Relaxed point defects in B (Pnnm)

Each is one defect in a periodic cell, named by the atoms that it adds and removes. Nearby atoms may have rearranged, and its site needn't be the most stable one. Unless it was free, the lattice is the bulk crystal's, which may come from another functional.

V in place of one B atom (B111V, charge +2, atomic moments summing to 1.7 μB), loosely relaxed in r2SCAN:
112
Lattice="10.0631 0 0 5.0315 -5.5995 -6.9355 5.0315 5.5995 -6.9355" pbc="T T T"
B 16.842 -0.518 -11.854
B 11.788 -0.515 -11.84
B 13.331 0.535 -11.841
B 18.38 0.524 -11.836
B 8.351 -1.228 -11.275
B 13.371 -1.214 -11.269
B 11.751 1.228 -11.263
B 16.794 1.235 -11.279
B 9.199 -2.692 -10.459
B 14.222 -2.68 -10.412
B 11.82 -1.517 -10.405
B 16.858 -1.528 -10.419
B 9.226 0.034 -10.388
B 10.876 -0.042 -10.387
B 14.255 0.049 -10.408
B 15.905 -0.035 -10.429
B 8.275 1.53 -10.385
B 13.31 1.525 -10.395
B 10.905 2.689 -10.433
B 15.944 2.692 -10.392
B 8.342 -1.238 -9.534
B 13.375 -1.228 -9.538
B 11.76 1.235 -9.526
B 16.773 1.235 -9.549
B 6.703 -0.537 -9.007
B 11.807 -0.524 -8.961
B 8.289 0.52 -8.951
B 13.351 0.519 -8.962
B 10.829 -3.342 -8.382
B 15.812 -3.329 -8.395
B 9.305 -2.289 -8.401
B 14.271 -2.307 -8.387
B 10.837 2.326 -8.403
B 15.863 2.283 -8.378
B 14.326 3.318 -8.375
B 9.308 3.384 -8.394
B 5.732 -1.616 -7.866
B 9.237 1.7 -7.887
B 14.266 -4.051 -7.811
B 9.226 -4.017 -7.814
B 10.915 -1.618 -7.823
B 14.312 1.549 -7.811
B 5.835 4.037 -7.812
B 10.887 4.046 -7.809
B 9.234 0.297 -6.955
B 8.393 -5.467 -6.941
B 13.43 -5.482 -6.941
B 5.775 -4.315 -6.938
B 10.782 -4.333 -6.938
B 11.745 -2.888 -6.938
B 6.681 -2.78 -6.937
B 13.383 -2.779 -6.938
B 8.37 -2.71 -6.937
B 9.426 -1.343 -6.937
B 14.316 -1.288 -6.937
V 7.22 -0.408 -6.933
B 11.746 -0.119 -6.934
B 13.439 0.134 -6.942
B 5.831 1.265 -6.941
B 10.753 1.27 -6.939
B 6.725 2.768 -6.94
B 11.75 2.751 -6.938
B 13.415 2.814 -6.938
B 8.372 2.9 -6.939
B 14.34 4.313 -6.937
B 9.32 4.352 -6.937
B 6.693 5.497 -6.933
B 11.716 5.478 -6.934
B 14.266 -4.052 -6.062
B 9.226 -4.017 -6.059
B 10.916 -1.618 -6.055
B 14.313 1.548 -6.065
B 5.835 4.036 -6.067
B 10.887 4.043 -6.069
B 5.733 -1.615 -6.011
B 9.232 1.692 -5.99
B 5.751 -3.332 -5.48
B 10.832 -3.345 -5.493
B 4.211 -2.31 -5.488
B 9.309 -2.292 -5.472
B 5.804 2.278 -5.501
B 10.837 2.319 -5.474
B 4.266 3.313 -5.502
B 9.309 3.378 -5.484
B 6.707 -0.533 -4.871
B 11.808 -0.521 -4.915
B 8.289 0.527 -4.921
B 13.353 0.521 -4.916
B 11.759 1.234 -4.353
B 3.311 -1.228 -4.335
B 8.341 -1.235 -4.338
B 6.71 1.235 -4.329
B 4.161 -2.681 -3.471
B 6.796 -1.527 -3.46
B 11.82 -1.517 -3.471
B 4.192 0.049 -3.469
B 9.226 0.035 -3.486
B 10.876 -0.042 -3.488
B 3.247 1.525 -3.482
B 8.273 1.532 -3.486
B 5.882 2.691 -3.469
B 9.198 -2.69 -3.434
B 5.841 -0.036 -3.448
B 10.905 2.687 -3.436
B 3.309 -1.214 -2.605
B 8.35 -1.228 -2.598
B 6.729 1.235 -2.598
B 11.752 1.228 -2.615
B 1.723 -0.517 -2.035
B 6.776 -0.522 -2.023
B 3.265 0.533 -2.035
B 8.315 0.521 -2.039

V in place of one B atom (B111V, atomic moments summing to 1.6 μB), loosely relaxed in r2SCAN:
112
Lattice="10.0631 0 0 5.0315 -5.5995 -6.9355 5.0315 5.5995 -6.9355" pbc="T T T"
B 16.852 -0.51 -11.854
B 11.79 -0.514 -11.832
B 13.335 0.537 -11.834
B 18.385 0.534 -11.811
B 8.369 -1.218 -11.271
B 13.375 -1.219 -11.268
B 11.75 1.226 -11.256
B 16.804 1.241 -11.265
B 14.23 -2.698 -10.462
B 9.198 -2.685 -10.441
B 11.821 -1.519 -10.4
B 16.871 -1.535 -10.443
B 9.22 0.039 -10.353
B 10.876 -0.041 -10.376
B 14.26 0.04 -10.404
B 15.912 -0.038 -10.433
B 13.32 1.516 -10.385
B 10.902 2.684 -10.403
B 15.948 2.682 -10.37
B 8.272 1.52 -10.345
B 8.331 -1.242 -9.53
B 13.374 -1.247 -9.538
B 11.773 1.233 -9.521
B 16.782 1.212 -9.523
B 6.664 -0.613 -9.026
B 11.804 -0.531 -8.955
B 13.357 0.512 -8.953
B 8.313 0.534 -8.863
B 15.798 -3.352 -8.398
B 10.825 -3.324 -8.38
B 9.289 -2.276 -8.384
B 14.253 -2.329 -8.383
B 10.876 2.32 -8.371
B 15.866 2.291 -8.376
B 14.341 3.336 -8.376
B 9.322 3.368 -8.382
B 15.771 -1.665 -7.922
B 14.251 -4.061 -7.816
B 9.228 -4.011 -7.809
B 10.886 -1.585 -7.814
B 14.311 1.568 -7.804
B 9.315 1.689 -7.845
B 5.852 4.044 -7.813
B 10.901 4.064 -7.814
B 13.435 -5.478 -6.965
V 7.09 -0.438 -6.963
B 8.4 -5.463 -6.946
B 5.771 -4.319 -6.937
B 10.793 -4.318 -6.939
B 11.73 -2.856 -6.934
B 6.666 -2.793 -6.939
B 13.37 -2.781 -6.934
B 8.353 -2.715 -6.936
B 9.377 -1.28 -6.93
B 14.338 -1.303 -6.937
B 11.757 -0.088 -6.925
B 13.448 0.113 -6.945
B 8.873 0.312 -6.887
B 5.802 1.289 -6.942
B 10.826 1.301 -6.937
B 6.74 2.765 -6.94
B 11.794 2.799 -6.942
B 8.399 2.902 -6.94
B 13.438 2.851 -6.939
B 14.362 4.328 -6.942
B 9.338 4.364 -6.94
B 6.697 5.5 -6.929
B 11.731 5.498 -6.933
B 14.25 -4.064 -6.057
B 9.228 -4.015 -6.059
B 10.885 -1.588 -6.055
B 14.31 1.571 -6.067
B 5.851 4.042 -6.065
B 10.903 4.066 -6.075
B 5.722 -1.654 -5.967
B 9.328 1.707 -6.029
B 5.74 -3.353 -5.479
B 10.824 -3.331 -5.492
B 4.203 -2.329 -5.485
B 9.285 -2.286 -5.482
B 5.807 2.283 -5.505
B 10.885 2.328 -5.507
B 4.278 3.338 -5.502
B 9.323 3.369 -5.497
B 8.288 0.519 -5.041
B 6.704 -0.586 -4.865
B 11.807 -0.527 -4.917
B 13.36 0.521 -4.918
B 6.711 1.232 -4.351
B 11.773 1.233 -4.355
B 8.344 -1.277 -4.326
B 3.309 -1.24 -4.331
B 6.798 -1.535 -3.456
B 11.82 -1.519 -3.47
B 4.198 0.045 -3.472
B 5.849 -0.041 -3.461
B 9.216 0.038 -3.526
B 10.872 -0.041 -3.5
B 3.255 1.521 -3.48
B 8.281 1.509 -3.537
B 5.884 2.685 -3.458
B 10.908 2.686 -3.483
B 4.161 -2.692 -3.444
B 9.197 -2.691 -3.416
B 3.315 -1.216 -2.603
B 8.371 -1.227 -2.61
B 6.746 1.244 -2.621
B 11.748 1.229 -2.622
B 8.309 0.522 -2.066
B 1.725 -0.514 -2.042
B 6.779 -0.52 -2.032
B 3.271 0.534 -2.037

V in place of one B atom (B111V, charge -2), loosely relaxed in r2SCAN:
112
Lattice="10.0631 0 0 5.0315 -5.5995 -6.9355 5.0315 5.5995 -6.9355" pbc="T T T"
B 12.019 0.783 -12.554
B 11.801 -0.759 -11.913
B 18.363 0.527 -11.862
B 16.826 -0.535 -11.848
B 13.489 0.443 -11.846
B 8.351 -1.243 -11.289
B 16.799 1.213 -11.288
B 13.412 -1.323 -11.245
B 11.649 1.561 -11.119
B 10.925 -0.032 -10.452
B 9.184 -2.705 -10.384
B 14.246 -2.706 -10.441
B 11.824 -1.516 -10.405
B 16.861 -1.532 -10.405
B 15.915 -0.051 -10.41
B 9.254 0.043 -10.439
B 14.254 0.028 -10.403
B 8.299 1.519 -10.426
B 13.33 1.498 -10.377
B 15.946 2.671 -10.438
B 10.888 2.746 -10.23
B 8.365 -1.218 -9.557
B 16.797 1.224 -9.56
B 13.396 -1.283 -9.536
B 11.757 1.229 -9.538
B 6.779 -0.524 -8.978
B 11.823 -0.525 -8.967
B 8.328 0.529 -8.985
B 13.322 0.493 -8.945
B 15.828 -3.305 -8.479
B 10.858 -3.3 -8.394
B 9.317 -2.269 -8.397
B 14.279 -2.253 -8.364
B 15.83 2.242 -8.407
B 10.799 2.348 -8.391
B 14.324 3.289 -8.407
B 9.254 3.36 -8.383
B 14.24 -3.995 -7.874
B 5.853 3.957 -7.875
B 9.3 -4.009 -7.824
B 5.832 -1.6 -7.84
B 10.886 -1.561 -7.82
B 9.242 1.586 -7.82
B 14.264 1.554 -7.822
B 10.833 4.088 -7.787
V 5.907 -5.064 -7.185
B 13.517 -5.428 -6.973
B 8.354 -5.342 -6.959
B 10.862 -4.295 -6.962
B 6.73 -2.89 -7.05
B 8.392 -2.744 -6.973
B 9.332 -1.269 -6.958
B 6.673 -0.158 -6.979
B 11.739 -0.084 -7.003
B 8.391 0.107 -6.95
B 13.436 0.106 -6.976
B 5.752 1.241 -6.965
B 10.813 1.309 -6.986
B 6.704 2.72 -6.97
B 11.726 2.796 -6.956
B 13.392 2.861 -6.966
B 14.425 4.314 -6.959
B 11.77 5.497 -6.983
B 11.769 -2.815 -6.945
B 13.408 -2.745 -6.926
B 14.355 -1.296 -6.924
B 8.354 2.846 -6.94
B 9.227 4.358 -6.918
B 14.291 -4.056 -6.081
B 9.332 -4.006 -6.085
B 5.87 -1.649 -6.086
B 10.876 -1.551 -6.082
B 9.248 1.567 -6.089
B 14.25 1.552 -6.082
B 5.843 3.911 -6.066
B 10.849 4.07 -6.066
B 5.851 -3.503 -5.667
B 10.858 -3.31 -5.515
B 4.266 -2.297 -5.5
B 9.291 -2.278 -5.516
B 5.761 2.227 -5.529
B 10.842 2.26 -5.504
B 4.252 3.286 -5.515
B 9.294 3.31 -5.502
B 6.751 -0.578 -4.909
B 11.799 -0.515 -4.934
B 8.297 0.502 -4.938
B 13.331 0.534 -4.902
B 3.314 -1.224 -4.357
B 6.716 1.22 -4.366
B 11.749 1.229 -4.357
B 8.335 -1.25 -4.334
B 4.166 -2.676 -3.529
B 9.21 -2.714 -3.481
B 11.818 -1.533 -3.505
B 10.878 -0.059 -3.508
B 4.189 0.042 -3.475
B 5.84 -0.038 -3.475
B 9.222 0.03 -3.493
B 8.29 1.507 -3.508
B 5.856 2.696 -3.478
B 6.779 -1.5 -3.421
B 3.224 1.505 -3.433
B 10.92 2.683 -3.362
B 3.305 -1.237 -2.615
B 8.349 -1.234 -2.606
B 6.731 1.247 -2.638
B 11.726 1.16 -2.554
B 1.713 -0.601 -2.074
B 8.293 0.553 -2.061
B 6.771 -0.478 -2.025
B 3.255 0.486 -2.012

V in place of one B atom (B111V, charge -1, atomic moments summing to 2.4 μB), loosely relaxed in r2SCAN:
112
Lattice="10.0631 0 0 5.0315 -5.5995 -6.9355 5.0315 5.5995 -6.9355" pbc="T T T"
B 11.737 -0.567 -11.831
B 16.823 -0.532 -11.846
B 18.354 0.521 -11.832
B 13.277 0.59 -11.819
B 8.34 -1.255 -11.272
B 13.357 -1.216 -11.312
B 11.697 1.201 -11.255
B 16.8 1.222 -11.257
B 10.894 2.681 -10.476
B 9.184 -2.719 -10.402
B 14.223 -2.696 -10.353
B 11.818 -1.532 -10.396
B 16.841 -1.537 -10.416
B 10.866 -0.068 -10.373
B 15.897 -0.053 -10.415
B 9.213 0.02 -10.39
B 14.242 0.06 -10.431
B 8.281 1.493 -10.388
B 13.272 1.534 -10.389
B 15.922 2.675 -10.361
B 13.38 -1.224 -9.562
B 8.335 -1.252 -9.53
B 11.731 1.22 -9.512
B 16.783 1.209 -9.532
B 6.751 -0.555 -8.973
B 11.804 -0.531 -8.956
B 8.291 0.495 -8.954
B 13.329 0.522 -8.974
B 15.841 -3.362 -8.399
B 10.83 -3.304 -8.368
B 9.308 -2.293 -8.373
B 14.35 -2.302 -8.403
B 10.817 2.26 -8.388
B 15.823 2.261 -8.385
B 9.286 3.271 -8.435
B 14.306 3.294 -8.384
B 14.238 -4.043 -7.816
B 5.878 -1.618 -7.806
B 10.879 -1.562 -7.803
B 9.245 1.554 -7.811
B 14.258 1.553 -7.811
B 5.832 3.977 -7.849
B 10.852 4.031 -7.841
B 9.29 -4.028 -7.709
B 13.502 -5.473 -6.955
B 13.395 -2.755 -6.969
B 14.352 -1.312 -6.955
B 8.385 0.119 -6.957
B 8.352 2.839 -6.975
B 9.26 4.322 -7.039
V 5.975 -5.053 -6.944
B 10.83 -4.292 -6.89
B 6.735 -2.989 -6.887
B 11.758 -2.823 -6.945
B 8.44 -2.706 -6.853
B 9.33 -1.248 -6.93
B 6.677 -0.149 -6.925
B 11.721 -0.099 -6.934
B 13.433 0.095 -6.948
B 5.761 1.258 -6.945
B 10.796 1.292 -6.937
B 6.701 2.757 -6.948
B 11.722 2.772 -6.948
B 13.383 2.834 -6.945
B 14.391 4.3 -6.941
B 11.755 5.506 -6.888
B 7.921 -4.327 -6.543
B 14.214 -4.04 -6.054
B 5.869 -1.623 -6.074
B 10.899 -1.518 -6.073
B 9.229 1.586 -6.073
B 14.259 1.553 -6.082
B 10.828 4.052 -6.099
B 5.83 3.979 -6.036
B 9.384 -3.874 -5.91
B 4.241 -2.308 -5.516
B 5.765 2.255 -5.5
B 10.802 2.289 -5.501
B 4.248 3.283 -5.499
B 9.251 3.363 -5.541
B 5.7 -3.359 -5.449
B 10.899 -3.258 -5.448
B 9.393 -2.174 -5.421
B 6.772 -0.538 -4.918
B 11.807 -0.511 -4.927
B 8.301 0.538 -4.911
B 13.324 0.514 -4.939
B 3.303 -1.289 -4.398
B 11.733 1.231 -4.358
B 8.357 -1.205 -4.32
B 6.712 1.22 -4.343
B 4.158 -2.716 -3.498
B 9.178 -2.684 -3.466
B 6.788 -1.534 -3.486
B 11.801 -1.535 -3.495
B 5.836 -0.068 -3.492
B 10.869 -0.064 -3.494
B 4.182 -0.005 -3.535
B 9.215 0.056 -3.462
B 3.239 1.487 -3.477
B 8.267 1.523 -3.468
B 5.862 2.677 -3.475
B 10.895 2.68 -3.421
B 3.311 -1.317 -2.7
B 8.336 -1.222 -2.593
B 6.701 1.216 -2.605
B 11.731 1.198 -2.617
B 3.258 0.391 -2.165
B 1.714 -0.583 -2.04
B 6.741 -0.539 -2.043
B 8.275 0.527 -2.034
B 3.38 0.082 -0.549

V in place of one B atom (B111V, charge +1, atomic moments summing to 2.5 μB), loosely relaxed in r2SCAN:
112
Lattice="10.0631 0 0 5.0315 -5.5995 -6.9355 5.0315 5.5995 -6.9355" pbc="T T T"
B 11.745 -0.558 -11.83
B 16.815 -0.524 -11.847
B 18.344 0.521 -11.832
B 13.293 0.582 -11.806
B 8.337 -1.243 -11.278
B 13.356 -1.216 -11.302
B 16.791 1.225 -11.256
B 11.712 1.206 -11.248
B 9.189 -2.698 -10.436
B 14.214 -2.688 -10.395
B 11.814 -1.534 -10.393
B 16.841 -1.534 -10.421
B 10.866 -0.062 -10.373
B 15.898 -0.052 -10.407
B 9.215 0.026 -10.397
B 14.247 0.056 -10.415
B 8.276 1.5 -10.388
B 13.286 1.537 -10.376
B 10.914 2.674 -10.444
B 15.932 2.686 -10.33
B 13.375 -1.231 -9.558
B 8.336 -1.252 -9.538
B 11.738 1.219 -9.508
B 16.785 1.206 -9.528
B 6.758 -0.559 -8.969
B 11.8 -0.529 -8.952
B 8.297 0.494 -8.956
B 13.329 0.523 -8.961
B 15.831 -3.374 -8.401
B 10.833 -3.314 -8.381
B 9.299 -2.288 -8.387
B 14.332 -2.298 -8.397
B 10.823 2.264 -8.383
B 15.827 2.261 -8.386
B 9.292 3.265 -8.427
B 14.313 3.301 -8.389
B 9.274 -4.041 -7.787
B 14.24 -4.03 -7.84
B 5.875 -1.643 -7.814
B 10.872 -1.57 -7.807
B 9.249 1.546 -7.813
B 14.259 1.567 -7.81
B 5.843 3.972 -7.84
B 10.845 4.031 -7.839
B 13.392 -2.767 -6.962
B 14.367 -1.308 -6.953
B 8.382 0.109 -6.954
B 13.453 0.108 -6.951
B 8.352 2.818 -6.973
B 9.245 4.308 -7.03
B 13.479 -5.449 -6.95
V 5.895 -5.102 -6.927
B 10.81 -4.32 -6.917
B 6.709 -2.993 -6.901
B 11.747 -2.842 -6.947
B 8.429 -2.722 -6.882
B 9.328 -1.257 -6.928
B 6.675 -0.144 -6.929
B 11.723 -0.112 -6.949
B 5.76 1.26 -6.946
B 10.8 1.283 -6.935
B 6.706 2.751 -6.946
B 11.726 2.779 -6.943
B 13.388 2.859 -6.941
B 14.406 4.313 -6.937
B 11.744 5.483 -6.916
B 7.857 -4.305 -6.515
B 5.864 -1.645 -6.06
B 10.899 -1.537 -6.067
B 9.235 1.574 -6.073
B 14.261 1.562 -6.082
B 10.82 4.056 -6.093
B 14.219 -4.024 -6.038
B 5.841 3.969 -6.027
B 9.365 -3.918 -5.929
B 10.889 -3.282 -5.46
B 4.226 -2.296 -5.515
B 5.771 2.253 -5.497
B 10.801 2.295 -5.503
B 4.256 3.284 -5.49
B 9.247 3.349 -5.538
B 5.709 -3.363 -5.447
B 9.383 -2.197 -5.436
B 6.779 -0.542 -4.922
B 11.798 -0.524 -4.91
B 8.312 0.529 -4.913
B 13.332 0.514 -4.946
B 3.302 -1.269 -4.383
B 6.721 1.216 -4.35
B 11.746 1.227 -4.361
B 8.36 -1.211 -4.323
B 4.164 -2.715 -3.48
B 9.185 -2.679 -3.461
B 6.793 -1.534 -3.48
B 11.825 -1.529 -3.453
B 5.845 -0.064 -3.498
B 4.198 0.009 -3.539
B 10.88 -0.046 -3.476
B 9.224 0.053 -3.457
B 3.244 1.514 -3.506
B 8.268 1.522 -3.476
B 5.866 2.675 -3.489
B 10.896 2.682 -3.47
B 3.337 -1.275 -2.672
B 8.341 -1.224 -2.594
B 6.706 1.215 -2.614
B 11.747 1.224 -2.625
B 3.304 0.479 -2.154
B 1.761 -0.534 -1.997
B 6.745 -0.534 -2.045
B 8.272 0.527 -2.039
B 3.288 0.036 -0.53

V in place of one B atom (B111V, charge +3, atomic moments summing to 0.9 μB), loosely relaxed in r2SCAN:
112
Lattice="10.0631 0 0 5.0315 -5.5995 -6.9355 5.0315 5.5995 -6.9355" pbc="T T T"
B 11.819 -0.547 -11.825
B 16.831 -0.503 -11.834
B 13.357 0.537 -11.848
B 18.345 0.543 -11.842
B 8.344 -1.218 -11.27
B 13.405 -1.22 -11.257
B 11.742 1.229 -11.317
B 16.787 1.238 -11.271
B 15.938 2.69 -10.456
B 11.821 -1.522 -10.376
B 16.857 -1.513 -10.4
B 10.87 -0.046 -10.394
B 15.908 -0.032 -10.399
B 9.225 0.058 -10.411
B 14.262 0.061 -10.404
B 8.283 1.541 -10.408
B 13.307 1.545 -10.43
B 10.916 2.699 -10.414
B 9.191 -2.674 -10.324
B 14.234 -2.682 -10.344
B 11.752 1.239 -9.558
B 8.345 -1.205 -9.536
B 13.378 -1.206 -9.526
B 16.791 1.246 -9.539
B 6.766 -0.512 -8.962
B 11.801 -0.505 -8.957
B 8.307 0.543 -8.965
B 13.336 0.548 -8.975
B 10.842 -3.299 -8.382
B 15.838 -3.302 -8.385
B 9.292 -2.259 -8.379
B 14.318 -2.255 -8.378
B 10.812 2.303 -8.391
B 15.84 2.287 -8.402
B 9.303 3.342 -8.415
B 14.301 3.327 -8.398
B 5.83 4.02 -7.888
B 9.279 -4.007 -7.806
B 14.245 -3.976 -7.839
B 5.849 -1.576 -7.81
B 10.874 -1.549 -7.81
B 9.231 1.592 -7.812
B 14.272 1.6 -7.815
B 10.876 4.06 -7.823
B 8.449 -5.373 -6.971
V 5.926 -5.016 -6.977
B 13.554 -5.353 -6.938
B 10.856 -4.299 -6.94
B 6.721 -2.875 -6.945
B 11.752 -2.814 -6.939
B 8.377 -2.738 -6.941
B 13.397 -2.717 -6.938
B 9.323 -1.257 -6.939
B 14.355 -1.255 -6.938
B 6.689 -0.118 -6.937
B 11.713 -0.087 -6.927
B 8.4 0.124 -6.939
B 13.446 0.16 -6.95
B 5.774 1.282 -6.936
B 10.793 1.306 -6.935
B 6.702 2.793 -6.933
B 11.742 2.793 -6.938
B 8.396 2.886 -6.924
B 13.401 2.892 -6.938
B 9.324 4.338 -6.933
B 14.408 4.359 -6.941
B 11.772 5.483 -6.936
B 7.414 4.456 -6.7
B 9.275 -4.013 -6.07
B 5.848 -1.579 -6.07
B 10.873 -1.551 -6.074
B 14.264 1.595 -6.051
B 10.874 4.063 -6.052
B 14.255 -3.979 -6.042
B 9.234 1.594 -6.048
B 5.808 3.991 -5.989
B 5.785 -3.314 -5.509
B 10.842 -3.301 -5.497
B 4.257 -2.259 -5.497
B 9.29 -2.265 -5.5
B 5.76 2.262 -5.464
B 10.832 2.298 -5.482
B 4.231 3.324 -5.469
B 9.329 3.332 -5.441
B 6.761 -0.516 -4.91
B 11.808 -0.49 -4.932
B 8.302 0.542 -4.913
B 13.342 0.554 -4.888
B 3.31 -1.206 -4.342
B 8.34 -1.209 -4.338
B 6.721 1.236 -4.337
B 11.76 1.243 -4.329
B 4.165 -2.672 -3.528
B 9.192 -2.668 -3.541
B 6.793 -1.513 -3.47
B 11.808 -1.512 -3.514
B 5.84 -0.038 -3.467
B 10.865 -0.037 -3.51
B 4.194 0.052 -3.457
B 9.222 0.059 -3.477
B 8.279 1.538 -3.468
B 10.924 2.694 -3.452
B 3.243 1.536 -3.416
B 5.878 2.686 -3.422
B 3.311 -1.22 -2.606
B 8.349 -1.216 -2.602
B 6.723 1.233 -2.607
B 11.723 1.218 -2.568
B 1.686 -0.541 -2.077
B 6.768 -0.508 -2.038
B 3.258 0.498 -2.01
B 8.282 0.536 -2.038
